Relaxed structures: LiAgGa2Se4

In LiAgGa2Se4, every Se atom was replaced by S or Te. Each began in the structure of LiAgGa2Se4, and the atoms and the lattice relaxed within its symmetry.

LiAgGa2Se4 (I-4), relaxed in r2SCAN+SOC:
{"group": "I-4", "cell": {"a": 5.948, "c": 10.904}, "sites": [["Ag", "2d", 0, 0.5, 0.75], ["Ga", "2b", 0, 0, 0.5], ["Ga", "2c", 0, 0.5, 0.25], ["Li", "2a", 0, 0, 0], ["Se", "8g", 0.2239, 0.2566, 0.3788]]}

LiAgGa2S4 (I-4), relaxed in r2SCAN+SOC:
{"group": "I-4", "cell": {"a": 5.671, "c": 10.329}, "sites": [["Ag", "2d", 0, 0.5, 0.75], ["Ga", "2b", 0, 0, 0.5], ["Ga", "2c", 0, 0.5, 0.25], ["Li", "2a", 0, 0, 0], ["S", "8g", 0.2188, 0.2576, 0.3793]]}

LiAgGa2Te4 (I-4), relaxed in r2SCAN+SOC:
{"group": "I-4", "cell": {"a": 6.363, "c": 11.996}, "sites": [["Ag", "2d", 0, 0.5, 0.75], ["Ga", "2b", 0, 0, 0.5], ["Ga", "2c", 0, 0.5, 0.25], ["Li", "2a", 0, 0, 0], ["Te", "8g", 0.2321, 0.2528, 0.3767]]}

LiAgGa2S4 (I-4), held on the lattice of LiAgGa2Se4, relaxed in r2SCAN:
{"group": "I-4", "cell": {"a": 5.95, "c": 10.902}, "sites": [["Ag", "2d", 0, 0.5, 0.75], ["Ga", "2b", 0, 0, 0.5], ["Ga", "2c", 0, 0.5, 0.25], ["Li", "2a", 0, 0, 0], ["S", "8g", 0.2039, 0.2513, 0.3758]]}

LiAgGa2S4 (I-4), held on the lattice of LiAgGa2Se4, relaxed in PBEsol:
{"group": "I-4", "cell": {"a": 5.882, "c": 10.923}, "sites": [["Ag", "2d", 0, 0.5, 0.75], ["Ga", "2b", 0, 0, 0.5], ["Ga", "2c", 0, 0.5, 0.25], ["Li", "2a", 0, 0, 0], ["S", "8g", 0.2101, 0.2489, 0.3747]]}

LiAgGa2S4 (I-4), held on the lattice of LiAgGa2Se4, relaxed in r2SCAN+SOC:
{"group": "I-4", "cell": {"a": 5.948, "c": 10.904}, "sites": [["Ag", "2d", 0, 0.5, 0.75], ["Ga", "2b", 0, 0, 0.5], ["Ga", "2c", 0, 0.5, 0.25], ["Li", "2a", 0, 0, 0], ["S", "8g", 0.204, 0.2512, 0.3758]]}
